Relaxed crystal structures

Cu2ZnGeTe3S (Cm), relaxed in HSE06+D3:
{"group": "Cm", "cell": {"a": 8.09, "b": 8.207, "c": 6.991, "beta": 124.7}, "sites": [["Cu", "4b", 0, 0.2228, 0], ["Zn", "2a", 0.4661, 0, 0.4579], ["Ge", "2a", 0.0041, 0, 0.468], ["Te", "2a", 0.6146, 0, 0.2026], ["Te", "4b", 0.1204, 0.249, 0.7365], ["S", "2a", 0.1118, 0, 0.2302]]}

Cu2ZnGeTe3Se (Cm), relaxed in HSE06+D3:
{"group": "Cm", "cell": {"a": 8.215, "b": 8.285, "c": 7.098, "beta": 124.95}, "sites": [["Cu", "4b", 0, 0.2354, 0], ["Zn", "2a", 0.4816, 0, 0.4765], ["Ge", "2a", 0.0038, 0, 0.4819], ["Te", "2a", 0.6193, 0, 0.2186], ["Te", "4b", 0.1253, 0.2478, 0.7477], ["Se", "2a", 0.115, 0, 0.2342]]}

Ag2ZnGeTe3S (Cm), relaxed in HSE06+D3:
{"group": "Cm", "cell": {"a": 8.144, "b": 8.377, "c": 7.448, "beta": 122.54}, "sites": [["Ag", "4b", 0, 0.2198, 0], ["Zn", "2a", 0.4751, 0, 0.4621], ["Ge", "2a", 0.0059, 0, 0.4719], ["Te", "2a", 0.6292, 0, 0.2233], ["Te", "4b", 0.1083, 0.2476, 0.7109], ["S", "2a", 0.1306, 0, 0.2648]]}

Cu2MgGeTe3S (Cm), relaxed in HSE06+D3:
{"group": "Cm", "cell": {"a": 8.341, "b": 8.37, "c": 6.987, "beta": 125.73}, "sites": [["Cu", "4b", 0, 0.2239, 0], ["Mg", "2a", 0.4566, 0, 0.4438], ["Ge", "2a", 0.0057, 0, 0.4716], ["Te", "2a", 0.6249, 0, 0.1983], ["Te", "4b", 0.1255, 0.2433, 0.7442], ["S", "2a", 0.0985, 0, 0.2247]]}
